Relaxed surfaces of Ba2Re2O9 (Pnma)

Miller indices refer to the conventional cell with roughly a = 10.6 Å, b = 9.1 Å, c = 9.1 Å. A slab's termination, or an adsorbate's site, needn't be the most stable one. Unless it was free, the lattice is the bulk crystal's, which may come from another functional.

A (110) slab (16 Ba, 72 O and 16 Re atoms), relaxed in r2SCAN with the first 44 atoms held:
104
Lattice="9.1103 0 0 0 13.9275 0 0 0 29.5684" pbc="T T F"
O 0.996 2.81 12.395
O 3.756 2.764 12.356
O 7.134 2.946 12.511
Re 2.498 9.878 12.485
O 2.462 5.272 12.68
O 7.034 5.813 12.663
Ba 0.228 7.041 12.904
Ba 8.882 0.269 13.068
Re 2.403 3.58 13.056
Re 6.958 10.56 13.07
Ba 4.327 13.872 13.059
Ba 4.783 7.1 13.223
O 7.017 8.869 13.447
O 2.479 8.328 13.464
Re 7.053 4.263 13.642
O 2.579 11.195 13.615
O 5.551 11.331 13.732
O 8.312 11.377 13.771
O 5.273 4.614 13.944
O 8.806 4.674 13.995
O 2.076 0.693 14.246
O 6.649 0.759 14.783
O 2.462 3.464 14.785
O 7.034 3.53 15.323
O 0.305 13.477 15.574
O 3.838 13.536 15.625
O 0.799 6.774 15.797
O 3.559 6.819 15.836
Re 2.058 13.888 15.926
O 6.531 6.955 15.953
O 2.093 9.281 16.121
O 6.632 9.823 16.104
Ba 4.327 11.051 16.345
Re 6.708 0.643 16.512
Ba 0.228 3.954 16.5
Ba 4.783 4.279 16.51
Re 2.153 7.59 16.498
Ba 8.882 11.109 16.665
O 2.076 12.338 16.906
O 6.649 12.879 16.889
O 1.976 1.278 17.057
Re 6.613 8.273 17.084
O 8.114 1.413 17.174
O 5.354 1.459 17.213
O 0.651 5.564 7.621
O 3.402 5.584 7.916
O 6.55 6.556 7.857
Re 1.918 5.912 8.715
O 2.424 0.964 8.875
O 0.973 12.469 8.973
O 3.738 12.387 9.096
O 6.591 1.851 9.162
O 1.886 7.582 9.244
O 6.727 12.9 9.173
Ba 4.403 3.071 9.527
O 7.168 8.507 9.483
Re 6.722 6.655 9.554
Re 2.361 13.308 9.577
Ba 4.935 9.794 9.748
Ba 0.147 9.885 9.669
O 6.264 4.879 9.862
O 1.866 4.708 9.996
Ba 8.431 3.493 10.072
Re 6.662 0.329 10.224
O 8.399 6.322 10.176
O 5.225 7.192 10.434
O 4.891 0.717 10.568
O 8.375 0.861 10.581
O 2.511 10.463 10.759
O 7.019 10.717 11.346
O 2.208 13.454 11.31
O 6.667 13.499 11.902
O 0.705 9.532 12.171
O 4.277 9.503 12.202
O 4.833 8.648 17.366
O 8.405 8.619 17.397
O 2.443 4.652 17.666
O 2.092 7.433 18.223
O 6.903 4.697 18.258
O 6.599 7.688 18.81
O 0.735 3.363 18.987
O 4.22 3.506 19.001
O 3.885 10.959 19.134
Re 2.448 3.894 19.345
O 0.711 11.828 19.392
Ba 0.679 0.73 19.497
O 7.244 13.443 19.572
O 2.846 13.272 19.706
Ba 4.175 8.356 19.821
Ba 8.963 8.266 19.899
Ba 4.707 1.152 20.041
Re 6.749 4.843 19.991
Re 2.389 11.495 20.015
O 1.942 9.644 20.085
O 7.224 10.569 20.325
O 2.52 2.372 20.407
O 2.383 5.251 20.395
O 5.372 5.763 20.472
O 8.137 5.682 20.595
O 6.686 3.259 20.693
Re 7.192 12.239 20.854
O 2.56 11.595 21.712
O 5.709 12.567 21.653
O 8.459 12.587 21.947

A (101) slab (16 Ba, 72 O and 16 Re atoms), relaxed in r2SCAN with the first 48 atoms held:
104
Lattice="9.071 0 0 0 13.9531 0 0 0 29.4323" pbc="T T F"
O 0.515 4.645 12.212
O 4.02 4.645 12.212
O 0.88 11.067 12.181
O 3.655 11.067 12.181
Re 2.268 4.25 12.578
O 2.268 8.621 12.581
O 6.803 8.367 12.692
O 6.803 11.248 12.666
Re 6.803 3.359 12.889
Re 2.268 10.32 12.903
Ba 4.638 13.653 12.901
Ba 8.969 13.653 12.901
Ba 4.638 6.975 13.246
Ba 8.969 6.975 13.246
O 6.803 5.047 13.292
O 5.416 2.535 13.522
O 8.191 2.535 13.522
O 2.268 5.804 13.552
Re 6.803 9.88 13.738
O 2.268 2.988 13.773
O 2.268 13.178 14.013
O 5.051 9.46 14.075
O 8.556 9.46 14.075
O 2.268 10.469 14.632
O 6.803 13.324 14.8
O 0.515 0.38 15.357
O 4.02 0.38 15.357
O 6.803 10.615 15.419
O 6.803 6.852 15.659
Re 2.268 13.913 15.694
O 6.803 4.036 15.88
O 0.88 7.305 15.91
O 3.655 7.305 15.91
O 2.268 4.793 16.141
Ba 0.102 2.866 16.186
Ba 4.433 2.866 16.186
Re 2.268 6.481 16.543
Ba 0.102 10.14 16.532
Ba 4.433 10.14 16.532
Re 6.803 13.473 16.529
O 2.268 1.473 16.74
O 2.268 12.545 16.766
O 6.803 1.219 16.852
Re 6.803 5.591 16.855
O 5.051 5.195 17.221
O 8.556 5.195 17.221
O 5.416 12.726 17.251
O 8.191 12.726 17.251
O 0.876 8.318 7.635
O 3.66 8.318 7.635
O 6.803 7.546 7.787
Re 2.268 7.93 8.556
O 2.268 13.193 8.792
O 6.803 0.844 8.886
O 6.803 11.969 8.928
O 2.268 6.237 9.016
O 0.868 1.672 9.124
O 3.667 1.672 9.124
O 6.803 5.365 9.186
Re 6.803 7.228 9.472
Re 2.268 0.768 9.595
Ba 4.786 10.572 9.578
Ba 8.821 10.572 9.578
Ba 4.543 4.343 9.697
Ba 9.063 4.343 9.697
O 2.268 9.075 9.88
O 6.803 9.06 9.881
Re 6.803 13.504 9.997
O 5.182 7.041 10.266
O 8.424 7.041 10.266
O 5.082 13.005 10.394
O 8.525 13.005 10.394
O 2.268 3.529 10.9
O 6.803 3.269 11.163
O 2.268 0.475 11.316
O 6.803 0.407 11.629
O 2.268 9.433 17.803
O 6.803 9.365 18.116
O 2.268 6.571 18.27
O 6.803 6.311 18.533
O 0.546 10.788 19.039
O 3.989 10.788 19.039
O 0.647 2.799 19.166
O 3.889 2.799 19.166
Re 2.268 10.29 19.435
O 2.268 0.78 19.552
O 6.803 0.765 19.553
Ba 0.008 5.497 19.735
Ba 4.528 5.497 19.735
Re 6.803 9.072 19.838
Ba 0.25 13.221 19.854
Ba 4.285 13.221 19.854
Re 2.268 2.613 19.961
O 2.268 4.475 20.246
O 5.404 8.168 20.308
O 8.203 8.168 20.308
O 6.803 3.603 20.416
O 2.268 8.996 20.546
O 2.268 11.825 20.505
O 6.803 10.6 20.64
Re 6.803 1.91 20.877
O 2.268 2.294 21.645
O 5.411 1.522 21.798
O 8.196 1.522 21.798

A (210) slab (24 Ba, 108 O and 24 Re atoms), relaxed in r2SCAN with the first 64 atoms held:
156
Lattice="9.1103 0 0 0 20.9959 0 0 0 29.3828" pbc="T T F"
O 5.354 3.907 12.206
O 8.114 3.877 12.154
O 5.551 14.375 12.154
O 8.312 14.405 12.206
Ba 0.228 6.498 12.351
Ba 4.327 16.996 12.351
Ba 4.783 6.801 12.466
Ba 8.882 17.299 12.466
O 0.799 9.392 12.611
O 3.756 19.89 12.611
O 3.559 9.422 12.663
O 0.996 19.92 12.663
O 6.531 9.513 12.818
O 7.134 20.01 12.818
Re 2.153 9.934 13.541
Re 2.403 20.432 13.541
O 2.462 1.157 13.739
O 2.479 6.816 13.718
O 2.093 11.655 13.739
O 2.076 17.314 13.718
O 7.034 1.674 13.901
O 6.632 12.172 13.901
O 7.017 6.702 14.247
O 6.649 17.2 14.247
Re 6.613 10.386 14.318
Re 7.053 20.884 14.318
Ba 0.228 2.755 14.531
Ba 4.327 13.253 14.531
O 4.251 5.3 14.597
O 0.305 15.798 14.597
O 5.273 0.122 14.718
O 0.718 5.34 14.665
O 8.393 10.62 14.718
O 3.838 15.838 14.665
O 8.806 0.161 14.785
O 4.86 10.659 14.785
Ba 4.783 2.706 14.852
Ba 8.882 13.204 14.852
Re 2.498 5.573 15.065
O 2.093 9.257 15.136
Re 2.058 16.071 15.065
O 2.462 19.755 15.136
O 2.479 3.787 15.482
O 2.076 14.285 15.482
O 7.017 4.304 15.644
O 6.649 14.802 15.644
O 6.632 9.143 15.665
O 7.034 19.641 15.665
Re 6.958 6.025 15.842
Re 6.708 16.523 15.842
O 2.579 6.447 16.565
O 1.976 16.945 16.565
O 5.551 6.537 16.72
O 8.114 17.035 16.72
O 8.312 6.567 16.772
O 5.354 17.065 16.772
Ba 4.327 9.158 16.917
Ba 0.228 19.656 16.917
Ba 8.882 9.461 17.032
Ba 4.783 19.959 17.032
O 0.799 1.554 17.177
O 3.559 1.584 17.229
O 0.996 12.082 17.229
O 3.756 12.052 17.177
O 1.327 6.93 8.033
O 4.055 7.177 7.972
O 3.229 17.428 8.033
O 0.5 17.675 7.972
O 7.206 7.054 8.254
O 6.46 17.552 8.254
Ba 8.803 4.895 8.441
Ba 4.862 15.393 8.441
Re 2.682 7.628 8.866
O 2.545 9.381 8.905
Re 1.873 18.126 8.866
O 2.01 19.879 8.905
O 7.155 9.689 9.333
O 6.511 20.187 9.333
O 0.316 2.605 9.662
O 6.629 4.065 9.706
O 4.239 13.103 9.662
O 7.037 14.563 9.706
Re 7.144 7.907 9.762
Re 6.521 18.405 9.762
O 3.379 3.043 9.856
O 1.176 13.541 9.856
Ba 4.201 0.209 10.155
Ba 0.354 10.707 10.155
O 1.319 4.794 10.265
O 5.406 8.148 10.257
O 8.89 8.147 10.267
O 3.236 15.292 10.265
O 4.776 18.644 10.267
O 8.259 18.646 10.257
Ba 8.798 0.12 10.416
Ba 4.867 10.618 10.416
O 2.776 7.058 10.499
O 1.779 17.556 10.499
Re 1.829 3.063 10.663
Re 2.726 13.561 10.663
O 1.935 1.233 11.032
O 7.128 6.528 10.994
O 2.62 11.731 11.032
O 6.537 17.026 10.994
O 6.571 1.655 11.058
O 7.095 12.153 11.058
Re 6.7 3.374 11.282
Re 6.965 13.872 11.282
O 1.902 3.475 12.372
O 2.653 13.973 12.372
O 6.457 1.987 17.011
O 7.208 12.484 17.011
Re 2.145 2.088 18.101
Re 2.41 12.585 18.101
O 2.016 3.807 18.325
O 2.54 14.304 18.325
O 6.49 4.228 18.351
O 1.982 9.431 18.389
O 7.175 14.726 18.351
O 2.573 19.929 18.389
Re 6.384 2.398 18.72
Re 7.282 12.896 18.72
O 6.334 8.901 18.883
O 7.331 19.399 18.883
Ba 4.243 5.341 18.967
Ba 0.312 15.839 18.967
O 5.874 0.667 19.118
O 0.22 7.813 19.116
O 3.704 7.811 19.125
O 7.791 11.165 19.118
O 0.851 18.309 19.125
O 4.335 18.311 19.116
Ba 8.756 5.252 19.227
Ba 4.909 15.75 19.227
O 7.935 2.419 19.527
O 5.731 12.917 19.527
Re 1.966 8.052 19.621
Re 2.589 18.55 19.621
O 2.074 1.396 19.677
O 4.871 2.856 19.72
O 2.481 11.894 19.677
O 8.795 13.354 19.72
O 1.955 6.27 20.05
O 2.6 16.768 20.05
O 6.565 6.578 20.478
Re 6.429 8.331 20.517
O 7.1 17.076 20.478
Re 7.237 18.829 20.517
Ba 4.248 0.566 20.941
Ba 0.307 11.064 20.941
O 1.905 8.905 21.128
O 2.651 19.403 21.128
O 7.784 9.029 21.35
O 5.882 19.527 21.35
O 5.055 8.782 21.41
O 8.611 19.28 21.41

A (100) slab (8 Ba, 36 O and 8 Re atoms), relaxed in r2SCAN with the first 22 atoms held:
52
Lattice="9.071 0 0 0 9.1103 0 0 0 28.4228" pbc="T T F"
O 0.515 2.479 12.784
O 4.02 2.479 12.784
O 2.268 4.251 12.782
O 2.268 0.718 12.86
O 6.803 0.799 13.125
O 6.803 3.559 13.185
O 0.88 7.017 13.184
O 3.655 7.017 13.184
Re 2.268 2.498 13.323
O 6.803 6.531 13.364
Re 6.803 2.153 14.201
Re 2.268 6.958 14.222
O 2.268 2.579 15.059
Re 6.803 6.613 15.1
O 5.416 2.093 15.239
O 8.191 2.093 15.239
O 2.268 5.551 15.238
O 2.268 8.312 15.298
O 6.803 4.86 15.641
O 5.051 6.632 15.638
O 8.556 6.632 15.638
O 6.803 8.393 15.563
O 0.911 6.934 7.989
O 3.624 6.934 7.989
O 6.803 7.005 8.194
Re 2.268 6.96 9.009
Re 6.803 7.011 9.882
O 2.268 8.447 9.992
O 2.268 5.535 10.055
O 6.803 5.227 10.384
O 6.803 8.796 10.372
O 5.045 7.011 10.456
O 8.562 7.011 10.456
Ba 0.043 0.093 11.525
Ba 4.493 0.093 11.525
Ba 4.607 4.858 11.691
Ba 8.999 4.858 11.691
Ba 0.072 4.252 16.732
Ba 4.464 4.252 16.732
Ba 4.578 9.017 16.898
Ba 9.028 9.017 16.898
O 0.509 2.099 17.967
O 4.026 2.099 17.967
O 2.268 3.884 18.039
O 2.268 0.314 18.051
O 6.803 0.663 18.431
O 6.803 3.575 18.368
Re 2.268 2.099 18.541
Re 6.803 2.15 19.414
O 2.268 2.105 20.229
O 5.447 2.176 20.434
O 8.16 2.176 20.434
